Relaxed structures from a DFT study of these cases, among others:
- a bilayer of H-WSTe (Te-W-S from the bottom) on MoSe2 in AbA BaB stacking; sites lettered from the bottom, anions in capitals, strained to a common lattice
- a bilayer of H-WSTe (Te-W-S from the bottom) on MoSe2 in AbA CbC stacking; sites lettered from the bottom, anions in capitals, strained to a common lattice
- a bilayer of H-WSTe (Te-W-S from the bottom) on MoSe2 midway between AbA BaB and AbA CbC stacking; sites lettered from the bottom, anions in capitals, strained to a common lattice
- a bilayer of H-WSTe (Te-W-S from the bottom) on MoSe2 in AbA AcA stacking; sites lettered from the bottom, anions in capitals, strained to a common lattice
- a bilayer of H-WSTe (Te-W-S from the bottom) on MoSe2 sliding from AbA BaB to AbA CbC stacking; sites lettered from the bottom, anions in capitals, strained to a common lattice
- a bilayer of H-WSTe (Te-W-S from the bottom) on MoSe2 with its upper layer shifted 1/6 of the cell's long diagonal from AbA AcA stacking; sites lettered from the bottom, anions in capitals, strained to a common lattice
- a bilayer of H-WSTe (Te-W-S from the bottom) on MoSe2 with its upper layer shifted 5/12 of the cell's long diagonal from AbA AcA stacking; sites lettered from the bottom, anions in capitals, strained to a common lattice
- a bilayer of H-WSTe (Te-W-S from the bottom) on MoSe2 with its upper layer shifted 7/12 of the cell's long diagonal from AbA AcA stacking; sites lettered from the bottom, anions in capitals, strained to a common lattice

They can include metastable forms, forms that only their symmetry keeps from distorting, and reference structures, such as a clean host or a free molecule. Many lattices were held, and may come from another functional.

A free-standing sheet (1 S, 1 Te and 1 W atoms), relaxed in r2SCAN+rVV10 with the lattice free:
3
Lattice="2.9011 -1.675 0 2.9011 1.675 0 0 0 18" pbc="T T F"
S 0 0 7.314
W 1.934 0 8.791
Te 0 0 10.686

A free-standing sheet (1 S, 1 Te and 1 W atoms), relaxed in r2SCAN+rVV10:
3
Lattice="2.9214 -1.675 0 2.9214 1.675 0 0 0 18" pbc="T T F"
S 0.001 0 7.318
W 1.946 0 8.792
Te 0.001 0 10.681

A free-standing sheet (1 S, 1 Te and 1 W atoms), relaxed in r2SCAN+rVV10:
3
Lattice="2.8804 -1.663 0 2.8804 1.663 0 0 0 18" pbc="T T F"
S 0 0 7.305
W 1.92 0 8.791
Te 0 0 10.696

A free-standing sheet (1 Mo, 1 S, 2 Se, 1 Te and 1 W atoms), relaxed in r2SCAN+rVV10:
6
Lattice="2.8804 -1.663 0 2.8804 1.663 0 0 0 24" pbc="T T F"
Se 0 0 6.645
Mo 1.92 0 8.297
Se 0 0 9.951
Te 0 0 13.962
W 3.84 0 15.87
S 0 0 17.355

A free-standing sheet (1 Mo, 1 S, 2 Se, 1 Te and 1 W atoms), relaxed in r2SCAN+rVV10 with the layers' lateral shift held:
6
Lattice="2.8804 -1.663 0 2.8804 1.663 0 0 0 24" pbc="T T F"
Se 0.003 0 6.764
Mo 1.92 0 8.417
Se 5.758 0 10.071
Te 0.963 0 13.843
W 4.8 0 15.75
S 0.958 0 17.236

A free-standing sheet (1 Mo, 1 S, 2 Se, 1 Te and 1 W atoms), relaxed in r2SCAN+rVV10:
6
Lattice="2.8804 -1.663 0 2.8804 1.663 0 0 0 24" pbc="T T F"
Se 0 0 6.942
Mo 1.92 0 8.594
Se 0 0 10.249
Te 1.92 0 13.665
W 0 0 15.573
S 1.92 0 17.058

A free-standing sheet (1 Mo, 1 S, 2 Se, 1 Te and 1 W atoms), relaxed in r2SCAN+rVV10 with the layers' lateral shift held:
6
Lattice="2.8804 -1.663 0 2.8804 1.663 0 0 0 24" pbc="T T F"
Se 5.759 0 6.904
Mo 1.92 0 8.557
Se 0.002 0 10.211
Te 2.399 0 13.702
W 0.48 0 15.61
S 2.402 0 17.096

A free-standing sheet (1 Mo, 1 S, 2 Se, 1 Te and 1 W atoms), relaxed in r2SCAN+rVV10 with the layers' lateral shift held:
6
Lattice="2.8804 -1.663 0 2.8804 1.663 0 0 0 24" pbc="T T F"
Se 5.759 0 6.851
Mo 1.92 0 8.503
Se 0.001 0 10.157
Te 2.88 0 13.757
W 0.96 0 15.663
S 2.881 0 17.149

A free-standing sheet (1 Mo, 1 S, 2 Se, 1 Te and 1 W atoms), relaxed in r2SCAN+rVV10 with the layers' lateral shift held:
6
Lattice="2.8804 -1.663 0 2.8804 1.663 0 0 0 24" pbc="T T F"
Se 0 0 6.838
Mo 1.92 0 8.491
Se 0 0 10.144
Te 3.361 0 13.77
W 1.44 0 15.676
S 3.36 0 17.162

A free-standing sheet (1 Mo, 1 S, 2 Se, 1 Te and 1 W atoms), relaxed in r2SCAN+rVV10:
6
Lattice="2.8804 -1.663 0 2.8804 1.663 0 0 0 24" pbc="T T F"
Se 0 0 6.845
Mo 1.92 0 8.498
Se 0 0 10.152
Te 3.84 0 13.762
W 1.92 0 15.668
S 3.84 0 17.154

A free-standing sheet (1 Mo, 1 S, 2 Se, 1 Te and 1 W atoms), relaxed in r2SCAN+rVV10 with the layers' lateral shift held:
6
Lattice="2.8804 -1.663 0 2.8804 1.663 0 0 0 24" pbc="T T F"
Se 5.759 0 6.741
Mo 1.92 0 8.394
Se 0.002 0 10.048
Te 4.798 0 13.866
W 2.881 0 15.773
S 4.803 0 17.259

A free-standing sheet (1 S, 1 Te and 1 W atoms), relaxed in rev-vdW-DF2 with the lattice free:
3
Lattice="2.8981 -1.6732 0 2.8981 1.6732 0 0 0 18" pbc="T T F"
S 0 0 7.299
W 1.932 0 8.789
Te 0 0 10.703

A free-standing sheet (1 S, 1 Te and 1 W atoms), relaxed in rev-vdW-DF2:
3
Lattice="2.9184 -1.6732 0 2.9184 1.6732 0 0 0 18" pbc="T T F"
S 0.001 0 7.303
W 1.944 0 8.788
Te 0.001 0 10.697

A free-standing sheet (1 S, 1 Te and 1 W atoms), relaxed in rev-vdW-DF2:
3
Lattice="2.8753 -1.6601 0 2.8753 1.6601 0 0 0 18" pbc="T T F"
S 0 0 7.288
W 1.917 0 8.787
Te 0 0 10.712

A free-standing sheet (1 Mo, 1 S, 2 Se, 1 Te and 1 W atoms), relaxed in rev-vdW-DF2:
6
Lattice="2.8753 -1.6601 0 2.8753 1.6601 0 0 0 24" pbc="T T F"
Se 0 0 6.658
Mo 1.917 0 8.327
Se 0 0 9.999
Te 0 0 13.915
W 3.834 0 15.843
S 0 0 17.342

A free-standing sheet (1 Mo, 1 S, 2 Se, 1 Te and 1 W atoms), relaxed in rev-vdW-DF2 with the layers' lateral shift held:
6
Lattice="2.8753 -1.6601 0 2.8753 1.6601 0 0 0 24" pbc="T T F"
Se 0.003 0 6.777
Mo 1.917 0 8.446
Se 5.748 0 10.117
Te 0.962 0 13.796
W 4.792 0 15.724
S 0.956 0 17.223

A free-standing sheet (1 Mo, 1 S, 2 Se, 1 Te and 1 W atoms), relaxed in rev-vdW-DF2:
6
Lattice="2.8753 -1.6601 0 2.8753 1.6601 0 0 0 24" pbc="T T F"
Se 0 0 6.966
Mo 1.917 0 8.635
Se 0 0 10.307
Te 1.917 0 13.606
W 0 0 15.535
S 1.917 0 17.034

A free-standing sheet (1 Mo, 1 S, 2 Se, 1 Te and 1 W atoms), relaxed in rev-vdW-DF2 with the layers' lateral shift held:
6
Lattice="2.8753 -1.6601 0 2.8753 1.6601 0 0 0 24" pbc="T T F"
Se 5.748 0 6.924
Mo 1.917 0 8.592
Se 0.002 0 10.264
Te 2.394 0 13.649
W 0.479 0 15.577
S 2.398 0 17.077

A free-standing sheet (1 Mo, 1 S, 2 Se, 1 Te and 1 W atoms), relaxed in rev-vdW-DF2 with the layers' lateral shift held:
6
Lattice="2.8753 -1.6601 0 2.8753 1.6601 0 0 0 24" pbc="T T F"
Se 5.749 0 6.865
Mo 1.917 0 8.534
Se 0.001 0 10.206
Te 2.874 0 13.707
W 0.958 0 15.636
S 2.876 0 17.135

A free-standing sheet (1 Mo, 1 S, 2 Se, 1 Te and 1 W atoms), relaxed in rev-vdW-DF2 with the layers' lateral shift held:
6
Lattice="2.8753 -1.6601 0 2.8753 1.6601 0 0 0 24" pbc="T T F"
Se 0 0 6.849
Mo 1.917 0 8.519
Se 0 0 10.19
Te 3.355 0 13.723
W 1.437 0 15.651
S 3.354 0 17.15

A free-standing sheet (1 Mo, 1 S, 2 Se, 1 Te and 1 W atoms), relaxed in rev-vdW-DF2:
6
Lattice="2.8753 -1.6601 0 2.8753 1.6601 0 0 0 24" pbc="T T F"
Se 0 0 6.86
Mo 1.917 0 8.529
Se 0 0 10.2
Te 3.834 0 13.713
W 1.917 0 15.64
S 3.834 0 17.14

A free-standing sheet (1 Mo, 1 S, 2 Se, 1 Te and 1 W atoms), relaxed in rev-vdW-DF2 with the layers' lateral shift held:
6
Lattice="2.8753 -1.6601 0 2.8753 1.6601 0 0 0 24" pbc="T T F"
Se 5.749 0 6.749
Mo 1.917 0 8.419
Se 0.002 0 10.09
Te 4.79 0 13.823
W 2.876 0 15.751
S 4.794 0 17.251

A free-standing sheet (1 S, 1 Te and 1 W atoms), relaxed in optB86b-vdW with the lattice free:
3
Lattice="2.8955 -1.6717 0 2.8955 1.6717 0 0 0 18" pbc="T T F"
S 0 0 7.299
W 1.93 0 8.789
Te 0 0 10.704

A free-standing sheet (1 S, 1 Te and 1 W atoms), relaxed in optB86b-vdW:
3
Lattice="2.9158 -1.6717 0 2.9158 1.6717 0 0 0 18" pbc="T T F"
S 0.001 0 7.302
W 1.942 0 8.788
Te 0.001 0 10.698

A free-standing sheet (1 S, 1 Te and 1 W atoms), relaxed in optB86b-vdW:
3
Lattice="2.8729 -1.6587 0 2.8729 1.6587 0 0 0 18" pbc="T T F"
S 0 0 7.287
W 1.915 0 8.788
Te 0 0 10.713

A free-standing sheet (1 Mo, 1 S, 2 Se, 1 Te and 1 W atoms), relaxed in optB86b-vdW:
6
Lattice="2.8729 -1.6587 0 2.8729 1.6587 0 0 0 24" pbc="T T F"
Se 0 0 6.654
Mo 1.915 0 8.324
Se 0 0 9.996
Te 0 0 13.917
W 3.831 0 15.846
S 0 0 17.346

A free-standing sheet (1 Mo, 1 S, 2 Se, 1 Te and 1 W atoms), relaxed in optB86b-vdW with the layers' lateral shift held:
6
Lattice="2.8729 -1.6587 0 2.8729 1.6587 0 0 0 24" pbc="T T F"
Se 0.003 0 6.771
Mo 1.915 0 8.441
Se 5.743 0 10.113
Te 0.961 0 13.8
W 4.788 0 15.729
S 0.955 0 17.229

A free-standing sheet (1 Mo, 1 S, 2 Se, 1 Te and 1 W atoms), relaxed in optB86b-vdW:
6
Lattice="2.8729 -1.6587 0 2.8729 1.6587 0 0 0 24" pbc="T T F"
Se 0 0 6.961
Mo 1.915 0 8.63
Se 0 0 10.303
Te 1.915 0 13.609
W 0 0 15.539
S 1.915 0 17.039

A free-standing sheet (1 Mo, 1 S, 2 Se, 1 Te and 1 W atoms), relaxed in optB86b-vdW with the layers' lateral shift held:
6
Lattice="2.8729 -1.6587 0 2.8729 1.6587 0 0 0 24" pbc="T T F"
Se 5.743 0 6.918
Mo 1.915 0 8.588
Se 0.002 0 10.26
Te 2.392 0 13.653
W 0.479 0 15.582
S 2.396 0 17.082

A free-standing sheet (1 Mo, 1 S, 2 Se, 1 Te and 1 W atoms), relaxed in optB86b-vdW with the layers' lateral shift held:
6
Lattice="2.8729 -1.6587 0 2.8729 1.6587 0 0 0 24" pbc="T T F"
Se 5.744 0 6.859
Mo 1.915 0 8.528
Se 0.001 0 10.2
Te 2.872 0 13.712
W 0.958 0 15.641
S 2.874 0 17.141

A free-standing sheet (1 Mo, 1 S, 2 Se, 1 Te and 1 W atoms), relaxed in optB86b-vdW with the layers' lateral shift held:
6
Lattice="2.8729 -1.6587 0 2.8729 1.6587 0 0 0 24" pbc="T T F"
Se 0 0 6.843
Mo 1.915 0 8.513
Se 0 0 10.185
Te 3.352 0 13.728
W 1.436 0 15.656
S 3.352 0 17.157

A free-standing sheet (1 Mo, 1 S, 2 Se, 1 Te and 1 W atoms), relaxed in optB86b-vdW:
6
Lattice="2.8729 -1.6587 0 2.8729 1.6587 0 0 0 24" pbc="T T F"
Se 0 0 6.853
Mo 1.915 0 8.523
Se 0 0 10.194
Te 3.83 0 13.718
W 1.915 0 15.646
S 3.83 0 17.147

A free-standing sheet (1 Mo, 1 S, 2 Se, 1 Te and 1 W atoms), relaxed in optB86b-vdW with the layers' lateral shift held:
6
Lattice="2.8729 -1.6587 0 2.8729 1.6587 0 0 0 24" pbc="T T F"
Se 5.744 0 6.744
Mo 1.915 0 8.414
Se 0.002 0 10.086
Te 4.786 0 13.827
W 2.873 0 15.755
S 4.79 0 17.255

A free-standing sheet (1 S, 1 Te and 1 W atoms), relaxed in LDA with the lattice free:
3
Lattice="2.8576 -1.6499 0 2.8576 1.6499 0 0 0 18" pbc="T T F"
S 0 0 7.314
W 1.905 0 8.788
Te 0 0 10.689

A free-standing sheet (1 S, 1 Te and 1 W atoms), relaxed in LDA:
3
Lattice="2.8776 -1.6499 0 2.8776 1.6499 0 0 0 18" pbc="T T F"
S 0.001 0 7.317
W 1.917 0 8.787
Te 0.001 0 10.683

A free-standing sheet (1 Mo and 2 Se atoms), relaxed in LDA:
3
Lattice="2.8336 -1.636 0 2.8336 1.636 0 0 0 18" pbc="T T F"
Se 0 0 7.348
Mo 1.889 0 9
Se 0 0 10.652

A free-standing sheet (1 S, 1 Te and 1 W atoms), relaxed in LDA:
3
Lattice="2.8336 -1.636 0 2.8336 1.636 0 0 0 18" pbc="T T F"
S 0 0 7.301
W 1.889 0 8.786
Te 0 0 10.699

A free-standing sheet (1 Mo, 1 S, 2 Se, 1 Te and 1 W atoms), relaxed in LDA:
6
Lattice="2.8336 -1.636 0 2.8336 1.636 0 0 0 24" pbc="T T F"
Se 0 0 6.691
Mo 1.889 0 8.343
Se 0 0 9.996
Te 0 0 13.909
W 3.778 0 15.824
S 0 0 17.309

A free-standing sheet (1 Mo, 1 S, 2 Se, 1 Te and 1 W atoms), relaxed in LDA with the layers' lateral shift held:
6
Lattice="2.8336 -1.636 0 2.8336 1.636 0 0 0 24" pbc="T T F"
Se 0.002 0 6.826
Mo 1.889 0 8.477
Se 5.665 0 10.131
Te 0.947 0 13.774
W 4.723 0 15.69
S 0.942 0 17.174

A free-standing sheet (1 Mo, 1 S, 2 Se, 1 Te and 1 W atoms), relaxed in LDA:
6
Lattice="2.8336 -1.636 0 2.8336 1.636 0 0 0 24" pbc="T T F"
Se 0 0 7.055
Mo 1.889 0 8.706
Se 0 0 10.363
Te 1.889 0 13.543
W 0 0 15.46
S 1.889 0 16.945

A free-standing sheet (1 Mo, 1 S, 2 Se, 1 Te and 1 W atoms), relaxed in LDA with the layers' lateral shift held:
6
Lattice="2.8336 -1.636 0 2.8336 1.636 0 0 0 24" pbc="T T F"
Se 5.664 0 7.005
Mo 1.889 0 8.657
Se 0.003 0 10.312
Te 2.359 0 13.593
W 0.472 0 15.51
S 2.364 0 16.995

A free-standing sheet (1 Mo, 1 S, 2 Se, 1 Te and 1 W atoms), relaxed in LDA with the layers' lateral shift held:
6
Lattice="2.8336 -1.636 0 2.8336 1.636 0 0 0 24" pbc="T T F"
Se 5.665 0 6.93
Mo 1.889 0 8.582
Se 0.002 0 10.236
Te 2.832 0 13.669
W 0.944 0 15.585
S 2.835 0 17.07

A free-standing sheet (1 Mo, 1 S, 2 Se, 1 Te and 1 W atoms), relaxed in LDA with the layers' lateral shift held:
6
Lattice="2.8336 -1.636 0 2.8336 1.636 0 0 0 24" pbc="T T F"
Se 0 0 6.898
Mo 1.889 0 8.55
Se 0 0 10.204
Te 3.306 0 13.701
W 1.417 0 15.617
S 3.306 0 17.101

A free-standing sheet (1 Mo, 1 S, 2 Se, 1 Te and 1 W atoms), relaxed in LDA:
6
Lattice="2.8336 -1.636 0 2.8336 1.636 0 0 0 24" pbc="T T F"
Se 0 0 6.905
Mo 1.889 0 8.558
Se 0 0 10.211
Te 3.778 0 13.694
W 1.889 0 15.609
S 3.778 0 17.094

A free-standing sheet (1 Mo, 1 S, 2 Se, 1 Te and 1 W atoms), relaxed in LDA with the layers' lateral shift held:
6
Lattice="2.8336 -1.636 0 2.8336 1.636 0 0 0 24" pbc="T T F"
Se 5.666 0 6.789
Mo 1.889 0 8.441
Se 0.001 0 10.094
Te 4.721 0 13.811
W 2.834 0 15.726
S 4.724 0 17.211

A free-standing sheet (1 Mo, 1 S, 2 Se, 1 Te and 1 W atoms), relaxed in r2SCAN+rVV10 with the layers' lateral shift held:
6
Lattice="2.8804 -1.663 0 2.8804 1.663 0 0 0 24" pbc="T T F"
Se 2.879 1.66 6.812
Mo 1.92 0 8.464
Se 2.881 -1.66 10.118
Te 2.88 0.412 13.795
W 0.96 0.416 15.703
S 2.881 0.419 17.188
